Relaxed structures from a DFT study of interstitial Co at the Lomer edge dislocation in Si (Fd-3m)

They can include metastable forms and reference structures, such as a clean host or a free molecule. Learned potentials proposed many of the starting structures, and made any amorphous part.

The defect in the dipole's cell (CoSi560, net moment 1 μB), relaxed in r2SCAN:
561
Lattice="19.118 -19.3038 -1.9265 19.1181 19.3038 1.9234 0 0 15.3992" pbc="T T T"
Si 21.324 -15.747 0.045
Si 15.909 -11.657 0.003
Si 19.65 -11.702 0.004
Si 23.489 -11.703 0.004
Si 12.146 -11.556 0
Si 25.464 -10.353 0
Si 10.21 -10.292 0
Si 14.059 -10.278 -0.001
Si 17.795 -10.294 0.002
Si 21.57 -10.316 0
Si 8.265 -6.467 0
Si 12.108 -6.46 -0.001
Si 15.823 -6.295 -0.001
Si 19.531 -6.179 -0.001
Si 23.399 -6.155 -0.002
Si 31.243 -6.079 -0.003
Si 27.343 -6.046 -0.003
Si 10.184 -5.229 -0.001
Si 6.479 -5.016 -0.001
Si 13.892 -5.012 -0.001
Si 17.577 -4.803 -0.001
Si 21.397 -4.795 -0.002
Si 33.286 -4.79 -0.003
Si 25.29 -4.735 -0.003
Si 29.296 -4.595 -0.003
Si 8.983 -1.234 -0.001
Si 11.37 -1.233 0
Si 34.773 -1.044 -0.002
Si 14.979 -0.758 -0.002
Si 31.984 -0.771 -0.007
Si 5.365 -0.742 0
Si 18.86 -0.701 -0.002
Si 22.743 -0.662 -0.002
Si 1.419 -0.639 0
Si 26.699 -0.551 -0.003
Si 19.337 -17.052 0.105
Si 17.47 -15.718 0.066
Si 18.856 -18.562 1.899
Si 23.44 -13.084 1.944
Si 15.836 -12.963 1.932
Si 19.579 -13.042 1.947
Si 10.199 -9.009 1.924
Si 14.052 -8.995 1.924
Si 17.787 -8.961 1.927
Si 21.56 -8.931 1.927
Si 25.454 -8.925 1.926
Si 29.303 -8.947 1.925
Si 8.264 -7.744 1.924
Si 12.125 -7.736 1.923
Si 15.894 -7.606 1.925
Si 23.478 -7.553 1.925
Si 19.632 -7.542 1.925
Si 27.377 -7.486 1.926
Si 10.175 -3.982 1.923
Si 6.556 -3.709 1.922
Si 13.795 -3.709 1.923
Si 17.387 -3.447 1.923
Si 21.218 -3.425 1.922
Si 25.163 -3.339 1.923
Si 29.277 -3.153 1.94
Si 8.484 -2.468 1.923
Si 11.867 -2.47 1.922
Si 4.949 -2.087 1.921
Si 15.397 -2.09 1.923
Si 19.2 -2.045 1.923
Si 23.062 -2.015 1.923
Si 27.059 -1.904 1.926
Si 7.945 1.9 1.924
Si 12.456 1.897 1.924
Si 3.959 2.045 1.93
Si 16.465 2.024 1.923
Si 20.333 2.057 1.922
Si 24.142 2.099 1.921
Si 34.716 2.092 1.897
Si 31.082 2.433 1.9
Si 27.683 2.467 1.908
Si 10.201 3.109 1.924
Si 14.355 3.34 1.924
Si 6.061 3.355 1.926
Si 18.31 3.436 1.923
Si 22.148 3.46 1.922
Si 25.751 3.714 1.916
Si 33.026 3.665 1.866
Si 29.391 3.966 1.909
Si 8.261 7.48 1.925
Si 12.134 7.472 1.924
Si 16.045 7.562 1.924
Si 19.891 7.561 1.923
Si 23.625 7.626 1.922
Si 27.397 7.746 1.921
Si 10.194 8.913 1.924
Si 14.06 8.92 1.924
Si 17.962 8.95 1.923
Si 21.731 8.988 1.923
Si 25.469 9.011 1.922
Si 23.664 13.008 1.923
Si 16.081 13.114 1.923
Si 19.952 13.117 1.923
Si 18.07 14.489 1.923
Si 21.9 14.499 1.923
Si 17.63 -14.394 1.977
Si 21.452 -14.417 1.969
Si 33.337 -3.489 2.007
Si 35.337 -2.138 1.981
Si 31.494 -1.984 1.958
Si 19.199 -17.234 3.843
Si 17.402 -15.816 3.85
Si 21.225 -15.846 3.848
Si 12.15 -11.572 3.836
Si 10.214 -10.303 3.841
Si 8.266 -6.469 3.85
Si 12.107 -6.459 3.847
Si 15.821 -6.292 3.848
Si 19.53 -6.175 3.849
Si 23.4 -6.15 3.848
Si 10.183 -5.229 3.847
Si 6.479 -5.016 3.847
Si 13.89 -5.01 3.848
Si 17.576 -4.801 3.848
Si 21.397 -4.792 3.848
Si 25.292 -4.733 3.849
Si 8.995 -1.238 3.848
Si 11.378 -1.237 3.849
Si 5.399 -0.759 3.847
Si 14.979 -0.758 3.848
Si 1.527 -0.695 3.845
Si 18.858 -0.701 3.848
Si 22.739 -0.66 3.847
Si 35.882 -0.685 3.817
Si 31.972 -0.564 3.826
Si 26.687 -0.542 3.847
Si 7.538 0.55 3.847
Si 12.843 0.547 3.848
Si 3.598 0.681 3.846
Si 16.792 0.671 3.848
Si 20.673 0.714 3.848
Si 24.552 0.767 3.848
Si 34.118 0.781 3.82
Si 28.153 1.243 3.844
Si 30.537 1.239 3.843
Si 10.201 4.568 3.849
Si 14.229 4.736 3.849
Si 18.128 4.806 3.848
Si 21.95 4.816 3.847
Si 25.636 5.019 3.841
Si 33.068 4.984 3.816
Si 29.349 5.222 3.834
Si 12.164 6.027 3.849
Si 16.122 6.161 3.849
Si 19.993 6.193 3.847
Si 23.704 6.308 3.844
Si 31.278 6.445 3.83
Si 27.424 6.462 3.84
Si 17.954 10.34 3.848
Si 21.721 10.327 3.847
Si 25.457 10.299 3.846
Si 19.87 11.745 3.847
Si 23.61 11.689 3.846
Si 18.193 15.901 3.815
Si 22.054 15.88 3.833
Si 20.222 17.29 3.836
Si 15.893 -11.654 3.855
Si 19.651 -11.692 3.867
Si 23.491 -11.697 3.864
Si 14.049 -10.274 3.852
Si 17.787 -10.296 3.852
Si 21.572 -10.309 3.859
Si 25.467 -10.35 3.857
Si 31.226 -6.103 3.878
Si 27.341 -6.046 3.856
Si 33.271 -4.846 3.91
Si 29.294 -4.602 3.863
Si 6.181 4.752 3.854
Si 8.242 6.035 3.851
Si 14.052 10.351 3.851
Si 16.028 11.716 3.851
Si 12.115 11.788 3.855
Si 18.843 -18.579 5.774
Si 17.591 -14.465 5.774
Si 21.401 -14.479 5.773
Si 19.543 -13.083 5.773
Si 23.405 -13.12 5.772
Si 15.834 -12.975 5.774
Si 10.206 -9.024 5.773
Si 14.043 -8.989 5.774
Si 17.781 -8.959 5.774
Si 29.3 -8.955 5.784
Si 21.565 -8.917 5.773
Si 25.459 -8.917 5.776
Si 8.27 -7.753 5.772
Si 12.119 -7.732 5.773
Si 15.889 -7.604 5.774
Si 19.629 -7.54 5.773
Si 23.483 -7.544 5.774
Si 27.381 -7.484 5.779
Si 10.188 -3.986 5.774
Si 6.576 -3.716 5.773
Si 13.801 -3.71 5.773
Si 17.39 -3.446 5.773
Si 21.222 -3.423 5.772
Si 33.451 -3.367 5.772
Si 25.173 -3.333 5.772
Si 29.318 -3.117 5.771
Si 8.498 -2.472 5.774
Si 11.876 -2.47 5.773
Si 4.977 -2.093 5.773
Si 15.401 -2.09 5.773
Si 19.203 -2.044 5.773
Si 23.067 -2.012 5.773
Si 35.558 -2.024 5.764
Si 27.071 -1.892 5.773
Si 31.576 -1.899 5.767
Si 7.936 1.897 5.774
Si 12.453 1.896 5.774
Si 3.936 2.03 5.775
Si 16.461 2.023 5.773
Si 20.324 2.057 5.772
Si 24.125 2.101 5.772
Si 34.54 2.104 5.763
Si 27.646 2.478 5.768
Si 31.027 2.475 5.77
Si 10.195 3.107 5.773
Si 6.043 3.348 5.774
Si 14.352 3.339 5.773
Si 18.305 3.436 5.773
Si 22.136 3.461 5.773
Si 25.723 3.724 5.771
Si 32.946 3.725 5.769
Si 29.337 3.991 5.77
Si 8.26 7.479 5.777
Si 12.134 7.471 5.775
Si 16.046 7.562 5.774
Si 19.892 7.56 5.772
Si 23.626 7.624 5.77
Si 27.397 7.741 5.767
Si 10.195 8.912 5.778
Si 14.061 8.919 5.776
Si 17.963 8.949 5.773
Si 21.733 8.987 5.771
Si 25.47 9.009 5.769
Si 23.661 13.012 5.765
Si 16.095 13.11 5.783
Si 19.947 13.129 5.761
Si 18.071 14.518 5.757
Si 21.9 14.51 5.761
Si 19.199 -17.235 7.705
Si 17.402 -15.816 7.697
Si 21.224 -15.846 7.698
Si 15.892 -11.654 7.693
Si 19.648 -11.693 7.68
Si 23.487 -11.7 7.681
Si 12.148 -11.571 7.713
Si 25.463 -10.356 7.689
Si 10.212 -10.301 7.707
Si 14.048 -10.274 7.696
Si 17.786 -10.296 7.696
Si 21.57 -10.311 7.687
Si 8.273 -6.472 7.697
Si 12.111 -6.46 7.7
Si 15.824 -6.293 7.699
Si 19.533 -6.175 7.698
Si 23.405 -6.148 7.698
Si 31.269 -6.056 7.697
Si 27.357 -6.032 7.698
Si 10.188 -5.23 7.7
Si 6.488 -5.021 7.697
Si 13.893 -5.011 7.699
Si 17.578 -4.801 7.698
Si 21.401 -4.792 7.697
Si 33.332 -4.757 7.697
Si 25.299 -4.729 7.698
Si 29.319 -4.576 7.697
Si 8.997 -1.239 7.699
Si 11.38 -1.238 7.699
Si 5.402 -0.761 7.699
Si 14.979 -0.758 7.698
Si 1.529 -0.701 7.699
Si 18.857 -0.702 7.698
Si 22.736 -0.66 7.698
Si 35.899 -0.671 7.697
Si 31.975 -0.55 7.696
Si 26.683 -0.541 7.697
Si 7.538 0.548 7.699
Si 12.843 0.547 7.699
Si 3.596 0.675 7.699
Si 16.791 0.671 7.698
Si 20.67 0.715 7.698
Si 24.547 0.769 7.698
Si 34.108 0.774 7.697
Si 28.142 1.248 7.697
Si 30.525 1.244 7.698
Si 10.196 4.565 7.698
Si 6.169 4.743 7.698
Si 14.227 4.734 7.698
Si 18.126 4.805 7.698
Si 21.946 4.817 7.698
Si 25.625 5.025 7.698
Si 33.035 5.027 7.698
Si 29.331 5.237 7.698
Si 8.232 6.027 7.697
Si 12.161 6.023 7.698
Si 16.121 6.159 7.698
Si 19.991 6.193 7.697
Si 23.695 6.314 7.699
Si 27.409 6.473 7.699
Si 31.251 6.474 7.698
Si 14.057 10.35 7.702
Si 17.962 10.336 7.701
Si 21.723 10.33 7.692
Si 25.459 10.297 7.694
Si 16.04 11.712 7.705
Si 23.612 11.691 7.692
Si 12.111 11.775 7.719
Si 19.871 11.752 7.691
Si 18.279 15.868 7.695
Si 22.103 15.854 7.695
Si 20.293 17.261 7.694
Si 18.855 -18.563 9.649
Si 17.628 -14.396 9.572
Si 21.451 -14.418 9.578
Si 23.438 -13.086 9.602
Si 15.835 -12.963 9.616
Si 19.577 -13.044 9.6
Si 10.199 -9.008 9.625
Si 14.052 -8.994 9.624
Si 17.787 -8.961 9.621
Si 29.298 -8.957 9.609
Si 21.559 -8.931 9.618
Si 25.452 -8.927 9.615
Si 8.264 -7.742 9.626
Si 12.125 -7.735 9.625
Si 15.893 -7.605 9.623
Si 23.477 -7.553 9.619
Si 19.632 -7.542 9.621
Si 27.376 -7.491 9.613
Si 10.187 -3.985 9.625
Si 6.576 -3.718 9.624
Si 13.801 -3.711 9.624
Si 17.39 -3.447 9.623
Si 21.222 -3.424 9.623
Si 33.45 -3.368 9.622
Si 25.173 -3.333 9.622
Si 29.318 -3.118 9.622
Si 8.498 -2.471 9.624
Si 11.876 -2.471 9.625
Si 4.977 -2.094 9.625
Si 15.401 -2.09 9.623
Si 19.203 -2.044 9.623
Si 23.066 -2.013 9.622
Si 35.558 -2.025 9.629
Si 27.071 -1.892 9.622
Si 31.576 -1.9 9.626
Si 7.935 1.897 9.624
Si 12.453 1.895 9.624
Si 3.936 2.03 9.624
Si 16.461 2.023 9.623
Si 20.324 2.057 9.623
Si 24.124 2.101 9.623
Si 34.54 2.103 9.63
Si 27.646 2.478 9.626
Si 31.027 2.475 9.625
Si 10.195 3.106 9.624
Si 6.043 3.347 9.623
Si 14.352 3.339 9.624
Si 18.305 3.436 9.623
Si 22.136 3.462 9.623
Si 25.723 3.723 9.624
Si 32.946 3.724 9.627
Si 29.337 3.99 9.625
Si 8.253 7.469 9.621
Si 12.134 7.467 9.623
Si 16.048 7.559 9.623
Si 19.895 7.559 9.623
Si 23.623 7.629 9.625
Si 27.394 7.745 9.628
Si 10.186 8.896 9.622
Si 14.063 8.914 9.623
Si 17.968 8.944 9.623
Si 21.729 8.995 9.624
Si 25.467 9.015 9.626
Si 23.675 13 9.622
Si 16.109 13.124 9.623
Si 19.97 13.112 9.623
Si 18.103 14.496 9.623
Si 21.92 14.495 9.623
Si 19.335 -17.053 11.443
Si 17.467 -15.721 11.483
Si 21.323 -15.748 11.501
Si 15.909 -11.657 11.546
Si 19.65 -11.702 11.543
Si 23.488 -11.703 11.541
Si 12.146 -11.556 11.549
Si 25.464 -10.354 11.543
Si 10.21 -10.292 11.549
Si 14.059 -10.278 11.549
Si 17.795 -10.294 11.545
Si 21.57 -10.316 11.545
Si 12.109 -6.46 11.55
Si 15.823 -6.294 11.549
Si 19.531 -6.178 11.547
Si 23.398 -6.155 11.545
Si 27.339 -6.05 11.537
Si 31.225 -6.104 11.515
Si 13.892 -5.011 11.55
Si 17.577 -4.803 11.548
Si 21.397 -4.794 11.547
Si 33.27 -4.847 11.483
Si 25.29 -4.736 11.544
Si 29.292 -4.605 11.529
Si 8.995 -1.238 11.549
Si 11.377 -1.237 11.55
Si 14.979 -0.758 11.548
Si 18.858 -0.702 11.548
Si 22.738 -0.661 11.548
Si 26.686 -0.542 11.547
Si 12.843 0.547 11.549
Si 16.792 0.671 11.548
Si 20.672 0.714 11.548
Si 24.552 0.767 11.547
Si 10.2 4.566 11.548
Si 6.179 4.748 11.545
Si 14.229 4.735 11.549
Si 18.129 4.805 11.548
Si 21.951 4.816 11.549
Si 8.239 6.029 11.548
Si 12.163 6.023 11.548
Si 16.123 6.159 11.549
Si 19.995 6.193 11.549
Si 23.703 6.311 11.55
Si 14.056 10.35 11.544
Si 17.961 10.337 11.546
Si 16.039 11.712 11.541
Si 12.109 11.774 11.527
Si 8.265 -6.465 11.552
Si 10.185 -5.229 11.55
Si 6.478 -5.014 11.553
Si 5.398 -0.76 11.552
Si 1.526 -0.696 11.554
Si 35.881 -0.686 11.576
Si 31.971 -0.565 11.566
Si 7.537 0.55 11.55
Si 3.597 0.681 11.552
Si 34.117 0.779 11.573
Si 28.153 1.243 11.551
Si 30.537 1.238 11.552
Si 25.636 5.021 11.553
Si 33.069 4.983 11.58
Si 29.348 5.224 11.56
Si 31.278 6.445 11.565
Si 27.423 6.464 11.554
Si 21.72 10.332 11.553
Si 25.456 10.303 11.552
Si 23.608 11.694 11.554
Si 19.869 11.754 11.556
Si 18.279 15.868 11.551
Si 22.103 15.854 11.55
Si 20.292 17.261 11.551
Si 33.335 -3.491 13.386
Si 35.333 -2.137 13.414
Si 31.492 -1.987 13.431
Si 19.058 -18.154 13.474
Si 17.627 -14.442 13.473
Si 21.441 -14.434 13.473
Si 19.566 -13.06 13.473
Si 23.431 -13.093 13.472
Si 15.86 -12.965 13.474
Si 10.201 -9.01 13.474
Si 14.052 -8.994 13.474
Si 17.788 -8.964 13.473
Si 21.561 -8.931 13.472
Si 25.454 -8.926 13.471
Si 29.303 -8.948 13.469
Si 8.265 -7.744 13.475
Si 12.126 -7.735 13.474
Si 15.895 -7.607 13.474
Si 23.478 -7.553 13.471
Si 19.632 -7.543 13.472
Si 27.377 -7.487 13.469
Si 10.176 -3.982 13.475
Si 6.555 -3.707 13.477
Si 13.795 -3.709 13.475
Si 17.387 -3.448 13.473
Si 21.217 -3.426 13.472
Si 25.161 -3.341 13.47
Si 29.275 -3.155 13.452
Si 8.484 -2.468 13.474
Si 11.868 -2.47 13.476
Si 4.948 -2.085 13.479
Si 15.398 -2.091 13.473
Si 19.2 -2.046 13.473
Si 23.062 -2.016 13.472
Si 27.058 -1.905 13.467
Si 7.944 1.899 13.474
Si 12.456 1.896 13.474
Si 3.958 2.043 13.469
Si 16.465 2.024 13.473
Si 20.333 2.057 13.473
Si 24.142 2.1 13.474
Si 34.711 2.086 13.498
Si 31.082 2.434 13.494
Si 27.683 2.469 13.485
Si 10.201 3.107 13.474
Si 14.355 3.339 13.474
Si 6.059 3.353 13.473
Si 18.31 3.436 13.473
Si 22.148 3.46 13.474
Si 25.75 3.715 13.478
Si 33.025 3.664 13.53
Si 29.39 3.967 13.484
Si 8.26 7.479 13.471
Si 12.134 7.471 13.471
Si 16.046 7.562 13.472
Si 19.892 7.561 13.473
Si 23.625 7.626 13.473
Si 27.397 7.747 13.475
Si 10.195 8.912 13.469
Si 14.061 8.919 13.47
Si 17.963 8.95 13.473
Si 21.732 8.988 13.474
Si 25.469 9.012 13.474
Si 23.66 13.014 13.481
Si 16.094 13.109 13.463
Si 19.946 13.131 13.486
Si 18.069 14.519 13.49
Si 21.899 14.511 13.486
Si 12.842 0.547 15.398
Si 7.524 0.555 15.399
Si 3.555 0.705 15.4
Si 16.792 0.671 15.398
Si 20.676 0.713 15.397
Si 24.562 0.763 15.397
Co 33.646 0.925 15.418
Si 35.834 0.988 15.393
Si 30.624 1.141 15.396
Si 28.192 1.214 15.396
Si 10.201 4.569 15.398
Si 14.229 4.736 15.398
Si 6.182 4.752 15.398
Si 18.129 4.806 15.398
Si 21.95 4.816 15.398
Si 25.635 5.023 15.397
Si 33.061 5.038 15.398
Si 29.348 5.231 15.397
Si 8.242 6.036 15.398
Si 12.164 6.027 15.398
Si 16.122 6.161 15.398
Si 19.994 6.193 15.398
Si 23.702 6.31 15.397
Si 27.421 6.466 15.397
Si 31.262 6.473 15.397
Si 17.954 10.341 15.398
Si 21.721 10.327 15.398
Si 25.457 10.3 15.398
Si 14.052 10.35 15.395
Si 16.028 11.716 15.395
Si 19.869 11.746 15.399
Si 23.609 11.69 15.399
Si 12.115 11.788 15.392
Si 18.19 15.903 15.433
Si 22.053 15.881 15.414
Si 20.22 17.29 15.41
